Relaxed structures: amorphous Si48B27Mg25 oxide

A learned potential made each cell by melting and quenching, and DFT then relaxed it at 0 K.

A cell of the glass, with its volume free (B10Mg9O60Si18), relaxed in r2SCAN+rVV10:
97
Lattice="10.841 0 0 0 10.841 0 0 0 10.841" pbc="T T T"
Si 6.399 10.402 0.192
O 5.763 4.112 0.33
B 2.538 2.558 0.459
Si 1.21 0.069 0.565
Mg 8.966 1.267 0.595
O 5.487 6.914 0.633
O 2.365 1.232 0.738
O 8.058 2.944 0.733
Si 2.118 5.153 0.695
B 6.857 6.861 0.786
O 1.741 3.561 0.867
Si 6.763 3.464 1.42
O 6.642 10.151 1.791
O 1.095 10.083 1.906
O 7.274 7.105 2.127
O 2.304 5.733 2.169
O 5.933 2.293 2.321
O 8.716 1.141 2.601
O 6.884 4.618 2.563
O 9.659 8.859 2.603
Mg 7.82 8.97 2.818
Si 0.302 9.146 3.004
Mg 6.718 0.629 3.212
O 1.291 7.874 3.153
B 4.901 2.484 3.261
Si 6.978 5.994 3.359
O 4.185 3.543 3.481
O 0.034 5.603 3.523
Si 1.48 6.319 3.451
O 9.244 3.636 3.764
Si 9.029 2.049 3.859
O 4.786 1.259 4.027
O 8.345 6.07 4.231
Si 9.624 5.084 4.371
O 5.758 6.301 4.362
O 2.125 1.138 4.456
Mg 4.102 5.121 4.521
O 0.41 9.912 4.453
O 7.087 9.895 4.543
O 10.225 1.498 4.772
O 7.614 1.779 4.753
O 2.356 6.004 4.765
Si 3.596 0.961 5.117
Si 0.799 1.201 5.421
O 3.766 10.287 5.656
B 0.674 9.553 5.773
B 6.814 10.087 5.83
O 9.973 5.075 5.946
B 7.73 1.584 6.112
O 0.847 8.363 6.273
O 3.683 1.934 6.426
O 1.086 2.497 6.393
O 4.595 4.97 6.438
Mg 5.592 6.658 6.43
Mg 2.074 6.954 6.48
O 3.899 7.732 6.523
O 0.774 10.792 6.512
O 7.411 0.318 6.629
O 5.951 9.336 6.621
Si 4.311 9.247 6.77
O 8.163 2.626 6.862
Si 2.409 2.497 7.332
Si 9.897 5.147 7.546
B 4.168 4.42 7.57
O 2.828 4.013 7.715
B 9.174 2.546 7.839
O 0.475 5.884 7.993
O 9.873 3.669 8.176
O 8.674 5.959 8.173
O 6.221 6.868 8.22
O 3.724 9.68 8.28
O 9.478 1.368 8.354
Mg 8.329 10.62 8.536
O 2.149 1.513 8.577
O 10.158 9.766 8.569
Mg 0.379 0.518 8.663
O 4.967 4.236 8.682
O 8.301 8.441 8.744
O 2.021 7.649 8.842
Si 7.608 6.936 8.947
B 9.664 8.633 9.001
Si 0.736 6.759 9.353
Si 2.884 8.883 9.452
O 10.337 7.683 9.725
Mg 3.586 0.847 9.764
O 1.973 10.065 10.133
Si 4.51 4.151 10.223
O 7.791 0.069 10.37
O 6.091 8.892 10.404
O 3.645 2.767 10.486
O 5.159 0.455 10.631
O 3.454 5.296 10.641
O 7.689 6.627 10.589
O 3.784 8.263 10.609
O 0.974 5.889 10.676
O 10.758 0.709 10.759
B 5.113 8.034 10.8

A cell of the glass, with its volume free (B10Mg10O61Si18), relaxed in r2SCAN+rVV10:
99
Lattice="11.0166 0 0 0 11.0166 0 0 0 11.0166" pbc="T T T"
O 3.237 4.786 0.13
O 0.581 0.687 0.156
Si 8.363 8.809 0.264
O 7.911 10.359 0.326
O 7.272 7.645 0.67
Si 2.748 8.973 0.668
O 3.125 7.42 0.776
O 1.128 9.026 0.752
B 10.004 2.984 1.009
B 10.621 0.685 1.099
O 9.62 1.659 1.128
O 9.59 8.473 1.299
O 5.144 0.775 1.416
Mg 7.233 1.054 1.375
O 7.388 3.455 1.803
Si 10.94 9.179 1.805
O 10.924 3.478 1.865
O 3.349 9.784 1.938
O 10.564 10.743 2.04
Si 4.546 10.779 2.475
O 5.274 4.947 2.558
O 4.998 7.305 2.762
O 5.831 9.747 2.856
Si 6.481 3.968 2.997
B 10.868 3.383 3.244
B 5.023 6.064 3.275
O 0.396 8.605 3.261
O 7.647 0.701 3.377
O 9.909 4.173 3.816
Si 5.381 8.497 3.822
O 4.03 0.317 3.889
O 5.977 2.717 3.894
Mg 7.728 9.82 3.901
O 0.638 2.563 3.981
O 7.398 4.893 4.121
O 2.444 6.541 4.368
Mg 2.134 8.424 4.373
B 10.592 8.728 4.435
Si 7.048 1.656 4.52
O 9.384 9.179 4.458
O 6.742 8.186 4.624
O 5.007 5.989 4.69
O 4.12 8.987 4.693
Si 8.672 4.116 4.819
B 3.581 10.449 4.962
O 2.202 10.231 5.115
O 8.231 2.607 5.191
Si 3.451 5.843 5.342
O 3.312 4.249 5.475
Mg 6.818 6.446 5.478
O 0.347 8.271 5.508
Si 0.668 2.289 5.603
O 6.317 0.738 5.654
O 10.973 0.964 6.115
O 8.98 5.056 6.114
B 5.044 1.004 6.173
O 2.205 2.075 6.152
O 4.092 0.022 6.255
O 0.136 3.656 6.317
O 4.781 2.282 6.578
Si 3.386 3.142 6.651
Mg 1.977 0.151 6.778
O 3.63 6.556 6.775
Si 10.354 4.856 7.011
O 0.156 6.219 7.062
Si 0.317 7.82 7.064
O 6.655 6.192 7.352
O 1.758 8.187 7.691
Mg 10.159 0.524 7.797
O 10.169 8.607 7.81
Si 3.239 7.534 7.973
O 3.137 3.751 8.064
O 4.255 8.794 8.054
B 6.883 5.472 8.357
O 8.73 10.348 8.423
O 9.985 4.479 8.525
O 1.069 0.382 8.563
B 9.219 9.118 8.684
O 9.322 1.884 8.908
O 5.442 10.942 9.243
O 7.13 4.759 9.348
O 3.275 6.701 9.337
Si 10.099 3.155 9.435
Si 4.706 9.539 9.426
Mg 7.485 0.402 9.574
O 0.687 2.809 9.681
Mg 2.585 3.652 9.829
O 8.888 8.383 9.784
Si 1.391 1.251 9.879
O 2.905 1.686 10.199
O 5.711 8.571 10.239
O 3.325 9.681 10.336
Mg 4.842 1.29 10.562
O 6.749 1.89 10.606
Si 3.735 6.241 10.846
Mg 7.364 3.665 10.885
O 9.522 3.675 10.917
O 5.377 6.352 11.012
B 6.098 7.504 10.998

A cell of the glass, with its volume free (B10Mg9O60Si18), relaxed in r2SCAN+rVV10:
97
Lattice="10.7482 0 0 0 10.7482 0 0 0 10.7482" pbc="T T T"
B 6.516 7.349 0.078
O 5.575 3.033 0.169
Si 0.022 1.773 0.343
O 3.052 7.052 0.42
Si 7.101 3.014 0.559
O 10.329 3.194 0.83
Mg 9.755 4.969 0.825
Si 2.045 5.791 0.833
Mg 8.08 10.42 0.925
O 0.51 6.16 1.134
Mg 4.007 2.082 1.26
O 7.629 4.321 1.401
O 6.487 7.756 1.361
Mg 0.082 8.094 1.382
O 7.488 1.693 1.467
O 8.925 8.746 1.521
O 0.742 0.947 1.554
O 2.912 4.988 1.972
Si 7.898 7.78 2.275
O 8.576 6.301 2.468
O 6.82 10.367 2.561
Si 6.69 1.243 2.835
O 2.715 2.129 2.816
O 5.264 1.888 2.905
Si 7.589 5.029 2.909
Si 1.425 1.216 3.016
O 0.799 8.265 3.059
B 2.845 4.846 3.349
O 6.254 5.509 3.525
B 6.522 9.448 3.592
O 7.314 8.352 3.686
O 1.899 10.591 3.704
O 8.422 4.016 3.869
O 1.714 5.378 3.933
O 7.631 1.496 4.111
O 0.397 1.876 4.122
Si 1.663 9.037 4.09
O 3.813 4.309 4.155
O 3.178 8.428 4.281
Mg 3.969 2.319 4.353
O 5.485 9.762 4.38
Si 8.026 2.849 4.911
Mg 5.105 5.557 5.036
Si 4.431 8.8 5.213
Si 1.304 5.312 5.487
Si 0.125 2.412 5.615
O 0.972 8.969 5.581
O 0.135 6.4 5.694
O 5.157 7.46 5.683
O 9.273 2.505 5.843
O 6.742 3.2 5.852
O 0.764 3.855 5.854
O 3.872 1.309 6.041
Si 0.081 7.876 6.337
O 9.256 8.373 6.374
O 2.557 5.597 6.482
O 4.012 9.677 6.521
B 3.949 0.272 6.84
O 0.664 1.521 6.849
O 5.142 5.326 7.083
B 6.818 3.087 7.244
Mg 5.784 7.245 7.513
O 6.89 9.11 7.565
Si 3.64 5.391 7.656
Si 8.34 8.428 7.699
O 7.731 3.981 7.817
O 6.172 2.15 7.946
O 0.563 7.697 7.885
O 7.864 6.82 8.04
Mg 6.423 0.195 8.163
O 4.24 0.435 8.297
Si 0.179 0.965 8.271
O 9.26 0.936 8.353
O 0.726 10.216 8.362
O 3.586 6.794 8.522
O 3.414 4.031 8.552
Si 0.204 8.822 9.015
O 9.268 8.859 8.958
B 8.245 3.955 9.054
Mg 4.62 2.307 9.281
B 8.181 6.279 9.259
O 8.929 5.122 9.484
B 8.723 0.622 9.581
O 0.677 1.809 9.568
O 3.621 9.199 9.576
B 4.02 10.511 9.599
O 7.481 0.129 9.795
B 2.733 3.873 9.804
O 5.484 7.424 9.933
Si 3.808 7.642 9.893
O 8.045 2.98 9.97
O 1.967 4.914 10.207
O 7.714 6.804 10.415
O 3.027 2.77 10.456
O 0.727 8.597 10.452
O 4.379 0.52 10.616
O 9.519 0.683 10.743

A cell of the glass, with its volume free (B10Mg10O61Si18), relaxed in r2SCAN+rVV10:
99
Lattice="11.1431 0 0 0 11.1431 0 0 0 11.1431" pbc="T T T"
Si 2.55 3.491 0.169
O 10.888 2.579 0.598
O 2.047 4.955 0.626
O 5.24 7.717 0.934
Si 9.325 2.789 0.973
O 2.503 2.493 1.475
O 8.737 1.491 1.76
O 8.939 4.015 1.919
Si 2.079 5.651 2.101
O 3.093 6.887 2.141
Si 4.686 7.122 2.314
Mg 7.227 4.802 2.733
O 0.646 5.884 2.653
O 5.462 5.782 2.774
Si 2.402 2.933 3.009
Mg 10.19 5.003 3.002
O 6.754 9.978 2.967
O 2.938 4.494 3.058
O 8.69 8.621 3.074
B 8.116 9.842 3.228
O 8.571 5.992 3.326
Si 8.507 1.32 3.368
O 4.803 8.247 3.453
O 8.886 10.895 3.576
O 6.898 1.513 3.708
O 0.912 2.876 3.693
O 4.277 10.777 3.678
O 3.475 2.123 3.908
Si 5.434 9.654 3.868
Si 8.619 7.37 4.087
O 6.335 3.751 4.219
Mg 4.642 4.714 4.204
O 9.229 2.298 4.412
B 6.661 2.514 4.606
Si 3.622 0.696 4.686
O 10.023 7.337 4.94
O 7.276 7.442 5
O 10.87 4.817 5.055
Si 0.684 3.488 5.21
O 5.826 9.579 5.443
O 2.342 0.289 5.546
O 2.159 4.048 5.591
O 4.709 0.944 5.889
Si 10.482 6.175 5.933
O 6.76 2.169 6.018
O 8.365 9.496 5.973
Si 6.979 8.618 6.1
O 4.291 4.515 6.21
Mg 0.549 0.464 6.348
O 0.175 2.482 6.349
O 0.022 9.642 6.344
Mg 9.12 2.183 6.36
B 3.147 3.626 6.454
B 5.769 1.414 6.607
O 9.201 5.774 6.799
Si 9.65 9.97 6.808
O 9.718 0.426 6.891
O 0.545 6.767 6.872
O 4.167 6.749 7.054
O 3.069 2.644 7.322
B 4.42 5.43 7.281
Mg 3.301 0.228 7.413
O 6.689 8.093 7.543
Mg 1.163 8.777 7.613
O 3.186 9.272 7.733
O 5.67 1.064 7.924
O 8.964 3.733 7.927
B 1.33 6.109 7.887
B 8.934 5.154 8.012
O 1.283 4.839 8.126
Mg 1.258 2.875 8.216
Si 3.618 7.79 8.229
O 1.487 0.532 8.256
O 9.416 9.135 8.281
O 4.639 4.91 8.494
O 2.089 7.136 8.517
O 8.112 1.534 8.693
Mg 8.063 7.641 8.781
O 8.641 5.832 9.087
Si 9.094 2.717 9.226
O 0.302 9.842 9.21
Si 6.565 1.482 9.269
O 10.675 2.414 9.283
B 0.83 0.019 9.36
B 10.043 9.671 9.468
O 6.18 3.052 9.553
O 4.487 7.671 9.569
Si 5.224 4.31 9.87
O 1.628 2.786 10.205
O 7.012 8.134 10.337
O 6.407 0.383 10.379
O 0.557 0.656 10.507
B 0.345 2.077 10.541
O 9.34 9.931 10.524
O 5.891 5.619 10.59
Si 5.685 7.266 10.596
O 8.573 3.067 10.697
O 4.053 3.673 10.774
Mg 7.445 9.992 10.8

A cell of the glass, with its volume free (B10Mg9O60Si18), relaxed in r2SCAN+rVV10:
97
Lattice="10.6572 0 0 0 10.6572 0 0 0 10.6572" pbc="T T T"
Si 1.985 8.271 0.26
Mg 8.172 10.629 0.382
Si 6.888 7.88 0.46
O 4.355 3.91 0.563
Mg 9.837 8.007 0.614
O 9.191 1.861 0.814
O 3.466 7.975 0.812
O 1.788 4.881 0.966
O 7.857 8.901 1.288
O 5.824 7.212 1.45
O 0.943 8.803 1.372
O 3.836 1.554 1.586
O 9.72 6.571 1.827
Si 4.23 3.087 1.897
O 0.807 2.674 2.047
Si 4.414 7.689 2.107
Si 9.862 2.499 2.164
O 2.37 10.487 2.224
O 9.191 3.956 2.325
Si 1.613 4.07 2.329
B 3.41 0.603 2.472
B 1.541 9.362 2.682
O 5.616 3.08 2.773
Si 9.85 5.382 2.818
O 3.081 3.691 2.89
O 4.953 9.068 2.883
O 7.449 0.513 3.106
Mg 7.028 9.271 3.081
O 3.851 6.614 3.161
O 0.7 4.967 3.327
O 2.363 8.368 3.304
O 9.568 1.533 3.437
O 0.434 9.834 3.436
O 6.465 5.204 3.46
O 4.212 0.469 3.661
B 8.705 0.503 3.675
B 6.069 3.958 3.805
B 2.779 7.193 3.927
O 7.224 7.739 4.002
B 4.374 9.725 4.014
Mg 6.009 1.522 4.079
O 8.976 5.664 4.189
Si 7.418 6.246 4.254
B 10.305 9.411 4.429
O 9.044 10.057 4.455
O 6.149 3.354 4.999
O 2.394 6.679 5.061
O 4.262 9.311 5.236
O 10.636 8.436 5.334
O 6.313 0.529 5.704
O 7.342 5.976 5.872
Mg 9.094 5.141 6.115
Mg 4.343 0.209 6.385
O 3.829 2.098 6.376
Mg 3.072 5.847 6.599
O 0.051 5.981 6.648
B 2.676 2.696 6.744
O 2.391 4.016 6.733
Si 0.292 7.562 6.671
Mg 5.302 3.43 6.808
O 9.405 3.387 6.781
O 5.006 5.552 6.9
Si 7.049 0.535 7.124
O 1.525 1.941 7.213
Si 6.422 6.218 7.186
O 7.39 2.136 7.347
O 1.806 7.81 7.351
O 2.52 10.434 7.378
B 1.389 0.615 7.505
Mg 0.546 3.981 7.523
O 8.354 10.343 7.532
O 6.475 7.782 7.604
B 8.66 2.683 7.659
O 9.954 8.245 7.785
O 0.215 0.087 7.899
O 5.789 10.423 7.95
O 7.471 5.366 8.173
O 4.108 8.505 8.248
Si 2.577 8.973 8.163
Si 9.647 9.735 8.328
Si 5.66 8.874 8.469
O 4.859 3.402 8.663
O 9.134 2.5 8.929
O 0.497 4.612 9.29
O 3.071 5.348 9.388
Si 4.446 4.492 9.71
O 2.067 9.292 9.652
Si 7.211 5.371 9.791
O 5.62 5.65 9.87
O 9.428 9.603 9.917
O 6.163 8.812 9.996
Si 1.577 5.388 10.107
O 7.101 1.318 10.219
Si 8.178 2.472 10.258
O 1.186 6.992 10.285
O 7.851 6.751 10.425
O 7.718 4.022 10.494

A cell of the glass, with its volume free (B10Mg9O60Si18), relaxed in r2SCAN+rVV10:
97
Lattice="10.8147 0 0 0 10.8147 0 0 0 10.8147" pbc="T T T"
Si 4.508 10.379 0.024
O 3.802 1.077 0.061
O 8.083 1.165 0.077
O 9.579 7.402 0.072
B 10.087 8.621 0.174
O 0.655 8.813 0.167
Si 9.517 0.47 0.283
O 3.276 9.324 0.318
O 9.274 9.69 0.36
Si 10.515 4.003 0.475
Si 4.451 2.43 0.786
O 5.779 10.219 0.906
Si 2.492 4.793 0.971
O 7.719 5.834 1.055
O 3.255 3.369 1.319
O 0.911 4.636 1.334
O 9.411 3.429 1.475
Mg 6.921 0.759 1.631
O 10.273 1.034 1.587
O 5.368 1.956 2.045
O 3.172 5.872 1.969
O 5.475 6.283 2.258
Si 9.573 2.194 2.518
Si 7.065 5.94 2.547
B 4.307 5.82 2.749
O 2.386 0.969 2.892
O 8.113 1.671 2.966
O 7.749 7.256 3.23
Mg 4.038 1.662 3.423
O 7.198 4.643 3.426
O 10.563 2.755 3.672
O 8.988 9.558 3.739
O 0.42 0.073 3.887
B 1.685 0.601 3.938
Mg 6.873 2.873 3.899
O 4.217 5.322 4.046
Si 7.903 8.455 4.268
O 6.495 9.289 4.329
O 4.867 3.031 4.554
Si 10.112 10.177 4.75
O 4.459 0.125 4.767
O 4.055 8.347 4.784
B 10.552 3.446 4.86
B 4.674 4.363 4.88
O 0.631 4.448 5.104
Si 5.16 9.493 5.17
O 2.204 0.777 5.271
O 1.901 6.69 5.321
O 10.761 8.957 5.59
B 3.478 0.669 5.704
O 7.216 2.099 5.711
O 8.387 7.996 5.748
O 9.369 0.379 5.833
O 9.658 3.103 5.821
Si 3.107 7.591 5.846
O 4.949 4.574 6.229
Si 0.956 5.632 6.178
Si 8.71 1.873 6.283
Mg 5.449 2.533 6.53
O 10.444 6.487 6.574
Si 9.829 7.992 6.558
O 3.972 1.162 6.834
O 6.416 6.441 6.832
O 2.521 8.836 6.79
O 5.429 9.5 6.758
O 3.977 6.704 6.871
B 5.136 5.8 6.97
O 1.734 5.116 7.502
O 8.864 1.73 7.874
O 9.744 8.712 7.974
Mg 9.224 10.549 8.002
B 2.285 8.908 8.083
O 6.042 2.721 8.345
Si 5.96 9.639 8.289
O 7.262 10.538 8.429
O 1.31 1.824 8.465
Si 6.459 6.64 8.455
Mg 3.14 1.071 8.588
O 5.144 5.611 8.55
Mg 3.17 6.052 8.655
O 3.725 3.002 8.834
Mg 1.886 3.705 8.852
O 6.075 8.147 8.911
O 2.012 10.039 8.867
O 2.348 7.845 9.028
Mg 7.401 1.621 9.117
B 5.035 3.067 9.183
O 4.733 10.343 9.173
O 7.762 6.208 9.256
B 0.407 1.775 9.438
O 10.443 0.66 9.738
O 0.379 2.921 10.249
O 2.544 5.101 10.213
Si 2.013 9.002 10.219
O 9.73 4.976 10.291
O 5.419 3.165 10.537
Si 8.643 6.133 10.603
